Relaxed surfaces of Pd9Te4 (P21/c)

Miller indices refer to the conventional cell with roughly a = 7.5 Å, b = 13.9 Å, c = 8.8 Å, beta = 92.0°. A slab's termination, or an adsorbate's site, needn't be the most stable one. Unless it was free, the lattice is the bulk crystal's, which may come from another functional.

A (001) slab (36 Pd and 16 Te atoms), relaxed in RPBE with the first 26 atoms held:
52
Lattice="7.6389 0 0 0 14.3136 0 0 0 22.1414" pbc="T T F"
Pd 6.523 4.719 9.233
Pd 0.079 1.894 9.321
Pd 1.78 4.39 9.474
Te 1.967 14.252 9.735
Pd 4.68 0.679 9.764
Te 4.242 3.403 9.78
Pd 5.119 9.182 9.804
Te 1.613 7.082 10.036
Pd 4.17 6.264 10.057
Pd 2.24 9.704 10.11
Pd 3.915 12.155 10.082
Pd 7.012 13.394 10.104
Te 7.335 10.709 10.446
Te 0.304 3.605 11.696
Pd 0.627 0.92 12.037
Pd 5.399 4.61 12.031
Pd 3.724 2.159 12.06
Te 6.026 7.231 12.106
Pd 3.468 8.05 12.085
Pd 2.52 5.131 12.338
Te 5.671 0.062 12.407
Te 3.397 10.91 12.362
Pd 2.959 13.634 12.377
Pd 5.859 9.923 12.667
Pd 7.56 12.42 12.821
Pd 1.116 9.595 12.908
Te 0.505 3.528 7.181
Pd 5.541 2.485 7.561
Pd 3.815 4.986 7.57
Pd 0.728 6.253 7.61
Pd 3.625 13.403 7.577
Te 6.144 14.152 7.598
Te 3.41 10.625 7.655
Te 5.733 7.102 7.92
Pd 2.702 1.997 7.977
Pd 3.062 7.924 7.952
Pd 5.932 11.491 8.173
Pd 0.042 8.939 8.375
Pd 1.249 11.91 8.498
Pd 6.39 2.404 13.643
Pd 7.597 5.375 13.766
Pd 1.707 2.822 13.968
Pd 4.577 6.39 14.189
Te 1.906 7.212 14.221
Pd 4.937 12.316 14.164
Te 1.495 0.162 14.544
Te 4.229 3.688 14.486
Pd 6.911 8.061 14.532
Pd 4.014 0.911 14.565
Pd 3.824 9.327 14.571
Pd 2.098 11.828 14.58
Te 7.134 10.786 14.961

A (001) slab (36 Pd and 16 Te atoms), relaxed in RPBE with the first 26 atoms held:
52
Lattice="7.6389 0 0 0 14.3136 0 0 0 22.1414" pbc="T T F"
Te 0.505 3.528 5.931
Pd 5.541 2.485 6.311
Pd 3.815 4.986 6.32
Pd 3.625 13.403 6.327
Te 6.144 14.152 6.348
Pd 0.728 6.253 6.36
Te 3.41 10.625 6.405
Pd 2.702 1.997 6.727
Te 5.733 7.102 6.67
Pd 3.062 7.924 6.702
Pd 5.932 11.491 6.923
Pd 0.042 8.939 7.125
Pd 1.249 11.91 7.248
Pd 6.523 4.719 7.983
Pd 0.079 1.894 8.071
Pd 1.78 4.39 8.224
Pd 4.68 0.679 8.514
Te 4.242 3.403 8.53
Te 1.967 14.252 8.485
Pd 5.119 9.182 8.554
Pd 4.17 6.264 8.807
Te 1.613 7.082 8.786
Pd 3.915 12.155 8.832
Pd 2.24 9.704 8.86
Pd 7.012 13.394 8.854
Te 7.335 10.709 9.196
Te 0.345 3.619 10.479
Pd 0.607 0.931 10.801
Pd 3.78 2.234 10.817
Pd 5.437 4.606 10.774
Te 5.998 7.25 10.758
Pd 3.366 8.013 10.834
Pd 2.941 13.67 11.043
Pd 2.572 5.054 11.144
Te 3.356 10.918 11.114
Te 5.633 0.098 11.201
Pd 5.856 10.002 11.301
Pd 7.57 12.465 11.568
Pd 1.135 9.636 11.777
Pd 6.395 2.43 12.431
Pd 7.61 5.403 12.51
Pd 1.711 2.803 12.753
Pd 4.578 6.404 12.888
Pd 4.922 12.338 12.885
Te 1.882 7.226 13.001
Pd 6.842 8.086 13.203
Te 1.476 0.165 13.286
Pd 3.995 0.915 13.304
Te 4.227 3.712 13.256
Pd 3.936 9.349 13.269
Pd 2.112 11.876 13.341
Te 7.082 10.797 13.684

A (001) slab with H added as an adsorbate (1 H, 36 Pd and 16 Te atoms), relaxed in RPBE with the first 26 atoms held:
53
Lattice="7.6389 0 0 0 14.3136 0 0 0 22.1414" pbc="T T F"
Te 0.505 3.528 5.931
Pd 5.541 2.485 6.311
Pd 3.815 4.986 6.32
Pd 3.625 13.403 6.327
Te 6.144 14.152 6.348
Pd 0.728 6.253 6.36
Te 3.41 10.625 6.405
Pd 2.702 1.997 6.727
Te 5.733 7.102 6.67
Pd 3.062 7.924 6.702
Pd 5.932 11.491 6.923
Pd 0.042 8.939 7.125
Pd 1.249 11.91 7.248
Pd 6.523 4.719 7.983
Pd 0.079 1.894 8.071
Pd 1.78 4.39 8.224
Pd 4.68 0.679 8.514
Te 4.242 3.403 8.53
Te 1.967 14.252 8.485
Pd 5.119 9.182 8.554
Pd 4.17 6.264 8.807
Te 1.613 7.082 8.786
Pd 3.915 12.155 8.832
Pd 2.24 9.704 8.86
Pd 7.012 13.394 8.854
Te 7.335 10.709 9.196
Te 0.335 3.612 10.475
Pd 0.614 0.931 10.801
Pd 3.753 2.237 10.807
Pd 5.425 4.605 10.776
Te 5.995 7.248 10.751
Pd 3.398 8.045 10.878
Pd 2.941 13.658 11.035
Pd 2.563 5.066 11.136
Te 3.381 10.894 11.056
Te 5.63 0.057 11.251
Pd 5.882 10.007 11.307
Pd 1.141 9.652 11.72
Pd 7.59 12.503 11.682
Pd 6.385 2.416 12.415
Pd 7.61 5.362 12.526
Pd 1.698 2.802 12.767
Pd 4.59 6.429 12.903
Te 1.88 7.195 12.994
Pd 4.929 12.293 13.005
Te 4.223 3.724 13.236
Pd 6.89 8.064 13.174
Te 1.467 0.144 13.284
Pd 3.977 0.929 13.288
Pd 3.965 9.496 13.367
Pd 2.159 11.826 13.391
Te 7.146 10.749 13.7
H 3.734 11.223 14.084

A (001) slab with H added as an adsorbate (1 H, 36 Pd and 16 Te atoms), relaxed in RPBE with the first 26 atoms held:
53
Lattice="7.6389 0 0 0 14.3136 0 0 0 22.1414" pbc="T T F"
Te 0.505 3.528 5.931
Pd 5.541 2.485 6.311
Pd 3.815 4.986 6.32
Pd 3.625 13.403 6.327
Te 6.144 14.152 6.348
Pd 0.728 6.253 6.36
Te 3.41 10.625 6.405
Pd 2.702 1.997 6.727
Te 5.733 7.102 6.67
Pd 3.062 7.924 6.702
Pd 5.932 11.491 6.923
Pd 0.042 8.939 7.125
Pd 1.249 11.91 7.248
Pd 6.523 4.719 7.983
Pd 0.079 1.894 8.071
Pd 1.78 4.39 8.224
Pd 4.68 0.679 8.514
Te 4.242 3.403 8.53
Te 1.967 14.252 8.485
Pd 5.119 9.182 8.554
Pd 4.17 6.264 8.807
Te 1.613 7.082 8.786
Pd 3.915 12.155 8.832
Pd 2.24 9.704 8.86
Pd 7.012 13.394 8.854
Te 7.335 10.709 9.196
Te 0.34 3.602 10.455
Pd 5.462 4.547 10.822
Te 5.994 7.221 10.797
Pd 3.353 8.044 10.849
Pd 0.609 0.875 10.864
Pd 3.842 2.207 10.891
Pd 2.978 13.737 10.914
Te 5.61 0.051 11.085
Pd 2.587 5.092 11.052
Te 3.356 10.948 11.153
Pd 5.851 9.989 11.3
Pd 7.478 12.396 11.507
Pd 1.213 9.76 12.029
Pd 0.021 5.505 12.423
Pd 6.393 2.243 12.536
Pd 1.698 2.959 12.717
Pd 4.556 6.37 12.887
Pd 4.875 12.375 12.93
Te 1.913 7.283 13.048
Pd 6.835 8.138 13.233
Te 4.24 3.636 13.269
Pd 4.02 9.277 13.297
Pd 2 12.478 13.277
Pd 3.526 0.745 13.378
Te 0.847 0.619 13.597
Te 7.043 10.884 13.711
H 3.567 13.268 13.851

A (10-1) slab (72 Pd and 32 Te atoms), relaxed in RPBE with the first 52 atoms held:
104
Lattice="11.729 0 0 0 14.3136 0 0 0 25.905" pbc="T T F"
Te 7.593 3.552 10.143
Pd 7.124 6.237 10.107
Pd 6.14 11.876 10.275
Pd 4.93 4.39 10.564
Pd 4.146 9.704 10.607
Te 4.609 14.252 10.583
Pd 1.697 2.159 10.683
Pd 1.839 8.05 10.897
Te 4.599 7.082 11.048
Pd 6.96 9.05 11.149
Te 1.668 10.91 11.127
Pd 10.841 12.288 11.145
Pd 11.148 6.478 11.461
Pd 1.932 13.634 11.477
Pd 6.12 1.894 11.789
Te 11.412 3.753 11.811
Pd 2.24 5.131 11.793
Te 8.481 14.239 11.89
Pd 11.242 0.893 12.041
Pd 8.934 2.547 12.331
Pd 11.383 9.316 12.255
Te 8.471 7.095 12.355
Pd 8.15 11.547 12.374
Pd 6.941 4.719 12.663
Te 5.488 10.709 12.795
Pd 5.957 13.394 12.831
Pd 3.664 0.92 13.074
Te 4.134 3.605 13.11
Pd 2.68 9.595 13.242
Pd 1.471 2.767 13.531
Te 1.15 7.218 13.55
Pd 9.967 4.998 13.65
Pd 0.687 11.767 13.574
Pd 10.108 13.421 13.864
Te 1.14 0.074 14.015
Pd 7.382 9.182 14.112
Te 9.938 10.56 14.094
Pd 3.501 12.42 14.116
Pd 7.689 0.679 14.428
Pd 10.202 7.836 14.444
Pd 10.509 2.026 14.76
Te 7.953 3.403 14.778
Pd 2.661 5.263 14.756
Te 5.022 7.231 14.857
Pd 7.783 6.264 15.008
Pd 7.924 12.155 15.222
Te 5.012 0.062 15.322
Pd 5.475 4.61 15.298
Pd 4.691 9.923 15.341
Pd 3.481 2.438 15.63
Pd 2.497 8.077 15.798
Te 2.028 10.762 15.762
Te 7.157 0.555 6.876
Te 10.69 3.28 7.216
Pd 8.065 2.93 7.6
Te 7.618 7.037 7.58
Pd 9.766 0.646 7.759
Te 4.742 10.684 7.785
Pd 5.931 4.885 7.96
Pd 5.301 13.387 8.007
Pd 8.023 12.652 8.185
Pd 10.806 12.375 8.29
Pd 2.583 9.105 8.405
Pd 7.117 9.74 8.393
Pd 9.473 5.262 8.564
Pd 5.176 7.807 8.555
Pd 2.852 0.612 8.705
Te 3.188 3.396 8.701
Pd 5.582 1.948 8.773
Te 0.27 7.206 8.871
Pd 2.99 6.096 9.126
Pd 0.635 4.545 9.226
Te 0.211 0.16 9.351
Pd 3.222 12.137 9.392
Pd 9.335 8.042 9.493
Pd 11.629 9.843 9.459
Pd 10.346 2.521 9.766
Te 9.111 10.796 9.765
Te 0.51 3.517 16.14
Pd 11.004 11.792 16.139
Pd 9.721 4.47 16.445
Pd 0.286 6.271 16.412
Pd 6.399 2.177 16.513
Te 9.41 14.154 16.554
Pd 8.987 9.769 16.679
Pd 6.632 8.218 16.779
Te 9.351 7.107 17.034
Pd 4.039 12.366 17.132
Te 6.433 10.918 17.204
Pd 6.769 13.702 17.2
Pd 0.148 9.052 17.341
Pd 4.445 6.507 17.35
Pd 2.504 4.574 17.512
Pd 7.038 5.208 17.5
Pd 10.544 1.939 17.615
Pd 1.598 1.662 17.72
Pd 4.32 0.927 17.898
Pd 3.69 9.429 17.945
Te 4.88 3.63 18.12
Pd 11.584 13.667 18.146
Te 2.003 7.277 18.325
Pd 1.556 11.383 18.305
Te 10.66 11.034 18.689
Te 2.464 13.758 19.029

A (10-1) slab (72 Pd and 32 Te atoms), relaxed in RPBE with the first 75 atoms held:
104
Lattice="11.729 0 0 0 14.3136 0 0 0 25.905" pbc="T T F"
Te 7.157 0.555 5.626
Te 10.69 3.28 5.966
Pd 8.065 2.93 6.35
Te 7.618 7.037 6.33
Pd 9.766 0.646 6.509
Te 4.742 10.684 6.535
Pd 5.931 4.885 6.71
Pd 5.301 13.387 6.757
Pd 8.023 12.652 6.935
Pd 10.806 12.375 7.04
Pd 7.117 9.74 7.143
Pd 2.583 9.105 7.155
Pd 9.473 5.262 7.314
Pd 5.176 7.807 7.305
Pd 2.852 0.612 7.455
Pd 5.582 1.948 7.523
Te 3.188 3.396 7.451
Te 0.27 7.206 7.621
Pd 2.99 6.096 7.876
Pd 0.635 4.545 7.976
Te 0.211 0.16 8.101
Pd 3.222 12.137 8.142
Pd 9.335 8.042 8.243
Pd 11.629 9.843 8.209
Pd 10.346 2.521 8.516
Te 9.111 10.796 8.515
Te 7.593 3.552 8.893
Pd 7.124 6.237 8.857
Pd 6.14 11.876 9.025
Pd 4.93 4.39 9.314
Te 4.609 14.252 9.333
Pd 1.697 2.159 9.433
Pd 4.146 9.704 9.357
Pd 1.839 8.05 9.647
Te 4.599 7.082 9.798
Pd 6.96 9.05 9.899
Te 1.668 10.91 9.877
Pd 10.841 12.288 9.895
Pd 11.148 6.478 10.211
Pd 1.932 13.634 10.227
Pd 6.12 1.894 10.539
Pd 2.24 5.131 10.543
Te 11.412 3.753 10.561
Te 8.481 14.239 10.64
Pd 11.242 0.893 10.791
Pd 11.383 9.316 11.005
Pd 8.934 2.547 11.081
Te 8.471 7.095 11.105
Pd 8.15 11.547 11.124
Pd 6.941 4.719 11.413
Te 5.488 10.709 11.545
Pd 5.957 13.394 11.581
Pd 3.664 0.92 11.824
Te 4.134 3.605 11.86
Pd 2.68 9.595 11.992
Pd 1.471 2.767 12.281
Te 1.15 7.218 12.3
Pd 0.687 11.767 12.324
Pd 9.967 4.998 12.4
Pd 10.108 13.421 12.614
Te 1.14 0.074 12.765
Te 9.938 10.56 12.844
Pd 7.382 9.182 12.862
Pd 3.501 12.42 12.866
Pd 7.689 0.679 13.178
Pd 10.202 7.836 13.194
Pd 10.509 2.026 13.51
Te 7.953 3.403 13.528
Pd 2.661 5.263 13.506
Te 5.022 7.231 13.607
Pd 7.783 6.264 13.758
Pd 5.475 4.61 14.048
Pd 7.924 12.155 13.972
Te 5.012 0.062 14.072
Pd 4.691 9.923 14.091
Pd 3.493 2.549 14.431
Pd 2.455 8.039 14.438
Te 2.105 10.783 14.551
Te 0.501 3.524 14.888
Pd 11.007 11.804 14.886
Pd 0.243 6.291 15.143
Pd 9.708 4.474 15.199
Pd 6.408 2.174 15.263
Te 9.416 14.162 15.301
Pd 8.996 9.767 15.422
Pd 6.634 8.227 15.528
Te 9.317 7.106 15.796
Te 6.456 10.928 15.949
Pd 4.061 12.368 15.909
Pd 6.777 13.708 15.949
Pd 0.177 9.108 16.04
Pd 4.42 6.544 16.091
Pd 2.451 4.634 16.281
Pd 7.015 5.234 16.256
Pd 10.532 1.954 16.367
Pd 1.59 1.68 16.472
Pd 4.311 0.919 16.623
Pd 3.583 9.432 16.644
Te 4.833 3.64 16.815
Pd 11.575 13.687 16.899
Te 1.958 7.288 17.042
Pd 1.554 11.433 17.081
Te 10.665 11.048 17.431
Te 2.462 13.792 17.804

A (10-1) slab with H added as an adsorbate (1 H, 72 Pd and 32 Te atoms), relaxed in RPBE with the first 75 atoms held:
105
Lattice="11.729 0 0 0 14.3136 0 0 0 25.905" pbc="T T F"
Te 7.157 0.555 5.626
Te 10.69 3.28 5.966
Pd 8.065 2.93 6.35
Te 7.618 7.037 6.33
Pd 9.766 0.646 6.509
Te 4.742 10.684 6.535
Pd 5.931 4.885 6.71
Pd 5.301 13.387 6.757
Pd 8.023 12.652 6.935
Pd 10.806 12.375 7.04
Pd 7.117 9.74 7.143
Pd 2.583 9.105 7.155
Pd 9.473 5.262 7.314
Pd 5.176 7.807 7.305
Pd 2.852 0.612 7.455
Pd 5.582 1.948 7.523
Te 3.188 3.396 7.451
Te 0.27 7.206 7.621
Pd 2.99 6.096 7.876
Pd 0.635 4.545 7.976
Te 0.211 0.16 8.101
Pd 3.222 12.137 8.142
Pd 9.335 8.042 8.243
Pd 11.629 9.843 8.209
Pd 10.346 2.521 8.516
Te 9.111 10.796 8.515
Te 7.593 3.552 8.893
Pd 7.124 6.237 8.857
Pd 6.14 11.876 9.025
Pd 4.93 4.39 9.314
Te 4.609 14.252 9.333
Pd 1.697 2.159 9.433
Pd 4.146 9.704 9.357
Pd 1.839 8.05 9.647
Te 4.599 7.082 9.798
Pd 6.96 9.05 9.899
Te 1.668 10.91 9.877
Pd 10.841 12.288 9.895
Pd 11.148 6.478 10.211
Pd 1.932 13.634 10.227
Pd 6.12 1.894 10.539
Pd 2.24 5.131 10.543
Te 11.412 3.753 10.561
Te 8.481 14.239 10.64
Pd 11.242 0.893 10.791
Pd 11.383 9.316 11.005
Pd 8.934 2.547 11.081
Te 8.471 7.095 11.105
Pd 8.15 11.547 11.124
Pd 6.941 4.719 11.413
Te 5.488 10.709 11.545
Pd 5.957 13.394 11.581
Pd 3.664 0.92 11.824
Te 4.134 3.605 11.86
Pd 2.68 9.595 11.992
Pd 1.471 2.767 12.281
Te 1.15 7.218 12.3
Pd 0.687 11.767 12.324
Pd 9.967 4.998 12.4
Pd 10.108 13.421 12.614
Te 1.14 0.074 12.765
Te 9.938 10.56 12.844
Pd 7.382 9.182 12.862
Pd 3.501 12.42 12.866
Pd 7.689 0.679 13.178
Pd 10.202 7.836 13.194
Pd 10.509 2.026 13.51
Te 7.953 3.403 13.528
Pd 2.661 5.263 13.506
Te 5.022 7.231 13.607
Pd 7.783 6.264 13.758
Pd 5.475 4.61 14.048
Pd 7.924 12.155 13.972
Te 5.012 0.062 14.072
Pd 4.691 9.923 14.091
Pd 2.457 8.041 14.439
Pd 3.484 2.532 14.455
Te 2.105 10.778 14.54
Te 0.525 3.487 14.93
Pd 11.006 11.815 14.91
Pd 0.264 6.259 15.14
Pd 9.713 4.461 15.188
Pd 6.4 2.185 15.258
Te 9.437 14.15 15.305
Pd 9.008 9.754 15.408
Pd 6.642 8.219 15.528
Te 9.338 7.094 15.79
Te 6.467 10.919 15.939
Pd 4.077 12.354 15.905
Pd 6.794 13.71 15.943
Pd 0.17 9.081 16.041
Pd 4.434 6.542 16.089
Pd 2.497 4.604 16.283
Pd 7.01 5.203 16.251
Pd 10.539 1.976 16.376
Pd 1.639 1.651 16.639
Pd 3.604 9.415 16.649
Pd 4.357 0.9 16.65
Te 4.851 3.595 16.886
Te 1.97 7.27 17.032
Pd 11.584 13.679 17.02
Pd 1.56 11.415 17.062
H 0.031 1.161 17.39
Te 10.68 11.026 17.447
Te 2.571 13.706 17.852

A (10-1) slab with H added as an adsorbate (1 H, 72 Pd and 32 Te atoms), relaxed in RPBE with the first 75 atoms held:
105
Lattice="11.729 0 0 0 14.3136 0 0 0 25.905" pbc="T T F"
Te 7.157 0.555 5.626
Te 10.69 3.28 5.966
Pd 8.065 2.93 6.35
Te 7.618 7.037 6.33
Pd 9.766 0.646 6.509
Te 4.742 10.684 6.535
Pd 5.931 4.885 6.71
Pd 5.301 13.387 6.757
Pd 8.023 12.652 6.935
Pd 10.806 12.375 7.04
Pd 7.117 9.74 7.143
Pd 2.583 9.105 7.155
Pd 9.473 5.262 7.314
Pd 5.176 7.807 7.305
Pd 2.852 0.612 7.455
Pd 5.582 1.948 7.523
Te 3.188 3.396 7.451
Te 0.27 7.206 7.621
Pd 2.99 6.096 7.876
Pd 0.635 4.545 7.976
Te 0.211 0.16 8.101
Pd 3.222 12.137 8.142
Pd 9.335 8.042 8.243
Pd 11.629 9.843 8.209
Pd 10.346 2.521 8.516
Te 9.111 10.796 8.515
Te 7.593 3.552 8.893
Pd 7.124 6.237 8.857
Pd 6.14 11.876 9.025
Pd 4.93 4.39 9.314
Te 4.609 14.252 9.333
Pd 1.697 2.159 9.433
Pd 4.146 9.704 9.357
Pd 1.839 8.05 9.647
Te 4.599 7.082 9.798
Pd 6.96 9.05 9.899
Te 1.668 10.91 9.877
Pd 10.841 12.288 9.895
Pd 11.148 6.478 10.211
Pd 1.932 13.634 10.227
Pd 6.12 1.894 10.539
Pd 2.24 5.131 10.543
Te 11.412 3.753 10.561
Te 8.481 14.239 10.64
Pd 11.242 0.893 10.791
Pd 11.383 9.316 11.005
Pd 8.934 2.547 11.081
Te 8.471 7.095 11.105
Pd 8.15 11.547 11.124
Pd 6.941 4.719 11.413
Te 5.488 10.709 11.545
Pd 5.957 13.394 11.581
Pd 3.664 0.92 11.824
Te 4.134 3.605 11.86
Pd 2.68 9.595 11.992
Pd 1.471 2.767 12.281
Te 1.15 7.218 12.3
Pd 0.687 11.767 12.324
Pd 9.967 4.998 12.4
Pd 10.108 13.421 12.614
Te 1.14 0.074 12.765
Te 9.938 10.56 12.844
Pd 7.382 9.182 12.862
Pd 3.501 12.42 12.866
Pd 7.689 0.679 13.178
Pd 10.202 7.836 13.194
Pd 10.509 2.026 13.51
Te 7.953 3.403 13.528
Pd 2.661 5.263 13.506
Te 5.022 7.231 13.607
Pd 7.783 6.264 13.758
Pd 5.475 4.61 14.048
Pd 7.924 12.155 13.972
Te 5.012 0.062 14.072
Pd 4.691 9.923 14.091
Pd 3.553 2.532 14.444
Pd 2.449 8.049 14.438
Te 2.117 10.794 14.557
Te 0.494 3.526 14.885
Pd 11.022 11.802 14.883
Pd 0.225 6.313 15.125
Pd 9.701 4.471 15.202
Te 9.471 14.167 15.282
Pd 6.584 2.215 15.439
Pd 9 9.765 15.42
Pd 6.631 8.228 15.527
Te 9.319 7.112 15.798
Te 6.469 10.928 15.934
Pd 4.057 12.386 15.891
Pd 0.169 9.122 16.039
Pd 6.843 13.721 15.986
Pd 4.41 6.561 16.097
Pd 2.405 4.67 16.278
Pd 7.025 5.284 16.265
Pd 1.684 1.671 16.441
Pd 10.589 1.955 16.377
Pd 3.596 9.431 16.644
Pd 4.45 0.944 16.734
Te 4.803 3.731 16.745
H 6.289 0.903 16.821
Pd 11.605 13.681 16.892
Te 1.94 7.302 17.046
Pd 1.571 11.436 17.086
Te 10.675 11.062 17.433
Te 2.486 13.813 17.787
